Relaxed structures: amorphous Sb12Te88

A learned potential made each cell by melting and quenching, and DFT then relaxed it at 0 K.

A cell of the glass, with its volume free (Sb12Te88), relaxed in r2SCAN+rVV10:
100
Lattice="15.2685 0 0 0 15.2685 0 0 0 15.2685" pbc="T T T"
Te 5.403 1.184 0.056
Te 10.088 12.447 0.102
Te 9.325 9.745 0.499
Sb 5.611 11.786 0.471
Te 7.748 13.906 0.502
Te 0.92 0.247 0.658
Te 3.699 9.306 0.837
Te 6.508 4.123 1.004
Te 2.583 5.163 1.046
Te 14.792 11.039 1.111
Te 10.977 5.544 1.2
Te 12.286 1.602 1.251
Te 7.247 6.986 1.263
Te 14.424 7.545 1.479
Sb 13.43 4.278 1.704
Te 14.514 13.7 2.095
Te 3.177 12.444 2.164
Te 3.138 15.214 2.424
Te 8.571 3.129 2.708
Sb 1.776 7.272 2.826
Te 7.721 10.073 2.799
Te 4.036 3.725 2.99
Te 11.913 10.952 2.966
Te 7.316 0.27 3.63
Te 1.468 3.137 4.187
Te 9.206 6.827 4.232
Te 12.616 8.537 4.221
Te 1.384 10.225 4.232
Te 4.816 7.167 4.333
Te 9.638 11.422 4.461
Te 10.373 14.746 4.635
Te 5.756 13.305 4.691
Te 14.72 0.687 4.908
Te 7.652 4.49 4.969
Te 0.716 5.709 4.998
Te 10.981 2.182 5.16
Te 5.932 9.564 5.531
Te 12.983 13.756 5.546
Te 11.789 5.532 5.812
Te 14.861 8.975 5.905
Te 1.912 12.496 5.947
Te 6.75 1.642 6.031
Te 4.14 0.508 6.12
Te 8.293 8.216 6.58
Sb 3.767 6.267 6.792
Te 7.295 12.307 6.757
Te 3.278 3.056 7.125
Te 0.886 15.239 7.222
Te 13.828 4.05 7.313
Te 9.897 2.675 7.742
Te 6.404 5.627 7.905
Te 12.179 11.017 7.861
Te 3.576 8.962 7.95
Te 10.717 6.566 8.188
Te 12.856 15.013 8.189
Te 1.079 11.309 8.273
Te 0.093 6.247 8.597
Sb 9.973 15.029 8.551
Te 9.842 11.968 9.132
Te 0.77 2.188 9.175
Te 5.158 3.394 9.204
Te 6.502 15.193 9.29
Te 7.558 9.313 9.405
Sb 5.627 11.436 9.395
Sb 11.982 3.916 9.564
Sb 12.807 8.303 9.573
Sb 13.818 12.405 9.842
Te 2.766 13.804 9.921
Sb 5.481 7.519 10.146
Te 1.646 8.439 10.085
Te 13.617 1.559 10.628
Te 7.372 13.146 10.93
Te 4.367 0.656 10.96
Te 9.192 3.229 11.092
Te 13.749 6.073 11.137
Te 10.32 0.566 11.296
Te 10.525 8.615 11.31
Te 14.591 10.005 11.645
Te 11.503 12.882 11.665
Te 4.686 10.006 11.779
Te 2.941 5.783 11.856
Te 0.744 13.826 11.907
Te 1.213 3.66 11.968
Te 7.201 6.144 12.136
Te 5.169 4.175 13.023
Te 7.212 1.681 13.138
Te 11.709 7.015 13.23
Te 7.06 10.038 13.501
Te 4.412 13.237 13.611
Te 13.267 13.628 13.823
Te 3.09 2.013 13.874
Te 1.944 9.61 13.945
Te 13.502 1.239 13.991
Te 10.289 4.362 13.958
Te 14.268 4.384 14.227
Te 13.09 10.489 14.206
Sb 5.664 7.642 14.261
Te 0.491 6.883 14.372
Sb 1.801 12.656 14.432
Te 9.52 1.711 14.952

A cell of the glass, with its volume free (Sb12Te88), relaxed in r2SCAN+rVV10:
100
Lattice="15.3027 0 0 0 15.3027 0 0 0 15.3027" pbc="T T T"
Te 12.999 0.213 0.011
Sb 9.926 7.731 0.518
Te 15.154 10.328 0.6
Te 10.884 2.594 0.702
Te 0.541 7.622 0.675
Te 5.101 2.825 0.94
Te 0.18 2.85 1.299
Te 8.037 5.687 1.282
Te 8.479 15.214 1.318
Sb 6.755 10.339 1.422
Te 2.064 4.795 1.526
Te 5.84 14.142 1.534
Te 12.548 10.565 1.569
Te 4.639 8.421 1.801
Te 3.15 12.767 2.087
Te 12.065 6.294 2.234
Te 1.424 0.374 2.392
Te 9.306 12.947 2.793
Te 8.864 9.245 3.05
Sb 10.213 4.368 3.257
Te 0.757 11.454 3.549
Te 13.075 14.18 3.512
Te 3.917 1.984 3.702
Sb 7.181 7.019 3.773
Te 14.982 6.758 4.014
Te 11.045 0.723 4.25
Te 5.315 10.847 4.247
Te 13.584 10.105 4.341
Te 5.646 14.937 4.277
Te 5.939 4.028 4.509
Te 15.252 0.289 4.833
Te 12.303 3.116 4.96
Te 1.954 8.007 5.05
Te 8.042 2.249 5.116
Sb 1.032 4.035 5.129
Te 7.75 12.712 5.097
Te 9.404 6.257 5.454
Te 12.036 12.159 5.575
Te 3.301 5.652 5.782
Te 1.515 12.902 5.935
Te 5.651 8.731 6.022
Te 2.455 1.691 6.213
Te 13.275 6.311 6.463
Te 8.594 9.289 6.935
Te 9.811 14.201 6.951
Te 11.391 9.59 7.105
Sb 0.304 9.618 7.327
Sb 8.822 3.799 7.423
Te 15.097 4.514 7.627
Te 2.748 10.955 7.598
Te 5.981 0.666 7.701
Te 6.217 4.773 8.03
Te 12.941 15.074 8.001
Te 6.494 11.816 8.299
Te 12.044 2.37 8.424
Te 14.085 11.941 8.728
Te 11.569 5.939 9.006
Te 8.948 12.691 9.196
Te 4.841 14.007 9.201
Te 0.112 0.415 9.287
Sb 8.409 7.254 9.304
Te 0.651 7.653 9.341
Te 8.16 1.566 9.354
Te 2.66 2.963 9.434
Te 5.573 7.842 9.537
Sb 1.075 13.14 9.844
Sb 12.166 8.543 9.869
Sb 6.14 3.587 10.641
Te 10.854 2.093 10.931
Te 3.528 5.16 10.898
Te 9.647 9.123 11.006
Te 4.89 9.959 11.189
Te 11.666 14.291 11.175
Te 3.24 1.038 11.291
Te 14.891 3.934 11.314
Te 0.538 9.491 11.434
Te 12.627 11.558 11.491
Te 7.628 5.582 11.951
Te 7.763 14.743 12.24
Te 0.215 12.561 12.636
Te 13.479 7.916 12.715
Te 13.156 2.367 12.811
Te 3.23 8.505 12.893
Te 3.098 13.006 12.967
Te 0.18 6.023 13.318
Te 11.123 6.138 13.425
Te 1.584 2.077 13.532
Te 10.366 14.608 13.658
Te 9.033 3.656 13.784
Te 6.212 13.039 13.76
Te 3.018 4.609 13.937
Te 11.615 10.494 14.035
Te 6.976 1.788 14.115
Te 9.023 11.579 14.112
Te 7.632 9.066 14.201
Te 5.045 7.005 14.683
Te 3.621 0.74 15.136
Sb 12.783 4.533 15.148
Te 3.32 11.151 15.086
Te 0.049 14.095 15.052

A cell of the glass, with its volume free (Sb12Te88), relaxed in r2SCAN+rVV10:
100
Lattice="15.2921 0 0 0 15.2921 0 0 0 15.2921" pbc="T T T"
Te 0.44 4.259 0.533
Te 4.615 5.537 0.671
Te 10.07 5.695 0.783
Te 0.56 13.784 0.911
Te 6.57 0.172 1.322
Te 8.25 9.41 1.387
Te 0.599 9.246 1.622
Te 12.257 11.084 1.582
Te 11.455 15.149 1.763
Te 14.707 2.105 1.872
Te 7.583 4.074 1.884
Te 2.837 12.447 1.895
Sb 13.117 8.439 2.043
Te 11.911 2.593 2.078
Te 5.269 7.644 2.337
Te 2.697 2.204 2.42
Te 1.275 6.109 2.768
Te 5.795 12.572 2.759
Te 9.906 7.766 2.945
Te 8.592 12.015 3.215
Te 8.288 1.586 3.504
Te 15.145 14.551 3.721
Te 13.009 5.133 3.822
Te 3.062 8.199 4.187
Te 11.781 14.204 4.303
Te 3.66 0.484 4.423
Te 2.005 4.055 4.521
Te 1.803 12.503 4.508
Te 6.596 5.609 4.753
Te 10.645 10.21 4.761
Te 8.982 14.335 4.916
Te 4.675 11.26 5.065
Te 5.774 2.161 5.333
Sb 14.332 2.967 5.27
Te 14.154 7.316 5.273
Te 10.362 4.61 5.375
Te 7.432 8.183 5.58
Te 14.181 11.613 5.716
Te 0.545 0.135 6.511
Te 11.652 2.305 6.525
Te 11.702 7.654 6.627
Te 3.069 7.08 6.711
Te 5.596 13.489 6.729
Te 7.885 4.134 6.795
Te 8.817 10.936 6.764
Te 0.076 9.532 7.229
Te 4.099 3.397 7.491
Te 0.007 4.421 7.512
Te 12.35 12.783 7.54
Sb 5.897 7.346 7.821
Te 13.521 0.061 8.014
Te 3.41 10.365 7.996
Te 6.651 0.585 8.421
Sb 3.185 13.226 8.385
Te 12.748 9.435 8.572
Te 9.696 14.652 8.639
Te 12.795 4.556 8.728
Te 9.766 9.574 9.026
Te 4.054 1.29 9.328
Te 8.531 6.84 9.289
Te 5.748 9.721 9.39
Te 0.993 7.163 9.501
Te 0.134 11.727 9.708
Sb 7.288 13.646 9.997
Te 9.938 3.328 10.268
Te 4.189 5.629 10.278
Te 6.845 4.494 10.544
Sb 13.409 6.707 10.598
Te 0.956 2.04 10.711
Sb 1.874 9.62 10.893
Sb 13.433 2.3 11.031
Te 4.178 13.455 11.015
Sb 10.258 0.658 11.282
Te 10.443 7.293 11.479
Te 0.037 13.659 11.737
Sb 9.673 11.939 11.785
Te 12.163 10.639 12.051
Te 4.333 7.679 12.211
Te 7.689 0.05 12.259
Te 1.677 4.051 12.52
Te 7.952 9.805 12.536
Te 13.504 4.618 12.667
Te 0.005 8.598 12.799
Sb 10.294 4.621 12.855
Te 12.796 13.425 13.017
Te 7.412 5.301 13.125
Te 2.493 11.916 13.13
Te 4.076 2.911 13.384
Te 13.321 1.104 13.749
Te 10.518 1.743 14.145
Te 2.673 6.778 14.322
Te 4.295 10.091 14.512
Te 6.695 11.507 14.46
Te 9.729 12.872 14.489
Te 0.101 10.777 14.641
Te 4.82 14.398 14.566
Te 2.656 0.847 14.712
Te 7.312 2.338 14.889
Te 12.301 7.292 14.867
Sb 10.555 10.077 14.862

A cell of the glass, with its volume free (Sb12Te88), relaxed in r2SCAN+rVV10:
100
Lattice="15.2703 0 0 0 15.2703 0 0 0 15.2703" pbc="T T T"
Te 12.207 2.543 0.246
Sb 9.552 11.833 0.376
Te 3.717 4.1 0.515
Sb 13.591 12.967 0.49
Te 15.044 5.361 0.867
Te 8.187 2.028 0.97
Te 9.818 5.593 1.084
Te 2.152 7.262 1.333
Te 12.046 8.762 1.39
Sb 3.736 12.733 1.409
Te 6.433 13.604 1.446
Te 0.068 0.083 1.646
Te 10.797 13.972 1.824
Te 7.775 7.152 2.096
Te 0.125 9.282 2.385
Te 9.554 9.882 2.481
Te 13.094 1.298 2.643
Te 2.428 2.496 2.592
Te 5.949 4.872 2.614
Te 4.238 9.052 2.57
Te 13.215 11.18 3.118
Te 12.008 6.533 3.182
Te 0.411 4.178 3.405
Te 6.869 11.307 3.361
Te 3.087 14.089 3.865
Te 5.235 0.554 4.209
Te 15.018 13.207 4.192
Te 9.576 1.286 4.317
Te 4.168 6.429 4.325
Sb 2.186 10.337 4.262
Te 10.278 3.861 5.037
Te 8.371 13.119 4.966
Sb 6.473 3.244 5.397
Te 1.375 1.889 5.555
Te 10.967 7.591 5.661
Te 14.143 0.664 5.787
Te 8.113 5.628 5.761
Te 1.868 7.928 5.752
Te 6.417 8.672 5.879
Te 13.713 7.838 6.12
Te 4.027 4.244 6.338
Te 15.076 11.429 6.419
Te 6.314 14.351 6.416
Te 10.693 15.051 6.423
Te 4.004 11.394 6.761
Te 13.373 3.146 7.015
Te 8.414 10.248 6.958
Te 1.766 12.998 7.8
Sb 10.719 2.509 7.909
Te 7.288 2.348 8.099
Sb 2.63 9.383 8.128
Te 1.114 5.54 8.178
Te 3.763 0.223 8.339
Te 4.948 7.596 8.305
Te 9.567 8.135 8.427
Sb 13.609 6.051 8.594
Te 11.201 11.932 8.632
Sb 7.561 5.081 8.816
Te 14.036 8.83 8.987
Te 7.006 12.595 9.002
Te 0.823 2.824 9.153
Te 14.439 14.282 9.183
Te 10.36 5.043 9.37
Sb 9.513 14.182 9.556
Te 3.651 3.211 10.018
Te 11.707 1.115 10.32
Te 6.013 9.06 10.363
Te 5.119 14.242 10.363
Te 9.903 10.346 10.547
Te 14.295 11.827 10.668
Te 2.721 6.259 10.822
Te 0.909 0.401 11.045
Te 14.074 4.378 11.238
Te 3.49 10.202 11.235
Te 7.629 0.948 11.381
Te 6.164 4.336 11.42
Te 14.286 8.851 11.945
Te 11.556 7.723 12.116
Te 9.8 12.895 12.101
Te 9.959 2.488 12.161
Te 8.628 6.648 12.26
Te 1.24 12.263 12.379
Te 3.261 1.951 12.458
Sb 0.476 6.385 12.712
Te 4.658 6.33 12.93
Te 5.218 11.514 13.038
Te 14.369 1.295 13.189
Te 12.86 14.275 13.234
Te 12.376 5.347 13.305
Te 7.389 14.345 13.479
Te 8.708 9.063 13.673
Te 2.545 8.309 14.018
Te 1.386 3.674 14.216
Te 8.161 4.377 14.299
Te 11.952 10.964 14.444
Te 6.169 9.508 14.671
Sb 10.247 0.562 14.759
Te 2.999 14.65 14.751
Te 0.537 11.133 14.885
Te 5.609 0.755 15.163

A cell of the glass, with its volume free (Sb12Te88), relaxed in r2SCAN+rVV10:
100
Lattice="15.3863 0 0 0 15.3863 0 0 0 15.3863" pbc="T T T"
Te 2.028 4.758 0.101
Te 13.703 8.494 0.142
Te 7.073 14.065 0.469
Te 9.422 11.073 0.723
Te 11.481 15.272 0.786
Te 4.588 15.26 0.913
Te 13.865 3.435 0.977
Te 1.261 1.013 1.313
Te 6.925 7.127 1.418
Sb 11.037 4.079 1.602
Sb 6.677 11.465 1.709
Te 7.161 2.475 1.803
Te 2.05 13.587 1.839
Te 0.777 7.499 1.911
Te 14.711 12.696 2.179
Te 3.456 10.951 2.298
Sb 13.514 0.991 2.507
Te 3.387 4.046 2.514
Te 8.138 4.933 2.728
Te 11.87 6.506 2.754
Te 10.492 13.95 3.014
Te 12.779 10.233 3.273
Te 9.732 9.49 3.451
Te 2.925 6.552 3.639
Te 6.86 8.7 3.675
Te 1.366 1.837 4.066
Te 11.563 2.512 4.105
Te 4.425 0.216 4.186
Te 14.07 5.552 4.338
Te 6.783 14.054 4.342
Te 9.336 0.66 4.456
Te 5.535 2.643 5.051
Te 3.625 10.806 5.23
Te 15.358 12.894 5.3
Te 9.469 11.535 5.382
Te 12.416 11.898 5.437
Te 14.888 0.214 5.546
Te 0.629 9.11 5.802
Te 1.597 4.981 6.03
Te 13.584 7.659 6.129
Te 6.102 10.715 6.529
Te 6.763 5.483 6.64
Te 9.278 4.359 6.933
Te 10.493 6.825 6.973
Te 6.323 13.525 7.125
Te 6.713 1.382 7.45
Te 12.971 3.008 7.354
Te 9.523 13.996 7.505
Te 3.929 7.787 7.554
Te 2.875 12.58 7.82
Te 3.999 2.326 7.929
Te 12.361 14.267 7.892
Sb 1.146 7.172 7.965
Sb 0.132 11.36 8.238
Te 1.246 3.392 8.461
Te 12.713 10.005 8.565
Te 7.366 7.728 8.701
Te 13.428 5.216 9.05
Sb 5.122 5.96 9.428
Sb 3.725 10.178 9.434
Te 9.201 12.016 9.482
Te 0.304 0.278 9.572
Sb 12.908 1.243 9.669
Te 9.908 1.879 9.821
Te 10.133 7.318 9.813
Te 1.078 9.494 10.221
Sb 11.899 12.239 10.312
Te 6.711 0.427 10.399
Te 1.988 5.314 10.373
Te 6.035 13.052 10.501
Te 15.179 13.125 10.589
Te 3.254 13.191 10.602
Te 4.147 1.521 10.75
Te 12.92 8.198 10.778
Te 6.869 9.423 11.117
Te 7.537 4.207 11.324
Te 13.668 3.7 11.486
Sb 10.437 4.178 11.66
Te 4.518 8.021 11.681
Sb 9.701 0.085 12.087
Te 12.447 14.784 12.223
Te 1.615 2.607 12.287
Te 11.091 10.511 12.594
Te 8.868 8.034 12.793
Te 1.309 7.083 13.084
Te 7.134 5.891 13.47
Te 9.211 12.403 13.542
Te 4.071 14.757 13.515
Te 1.402 0.065 13.63
Te 3.815 3.56 13.699
Te 13.535 6.302 13.66
Te 10.077 2.31 13.933
Te 13.358 1.648 13.976
Te 15.136 10.361 13.99
Te 10.756 5.952 14.266
Te 7.215 2.414 14.452
Te 3.238 10.563 14.703
Te 5.985 9.994 14.776
Te 13.669 12.495 14.928
Sb 2.885 7.691 15.339
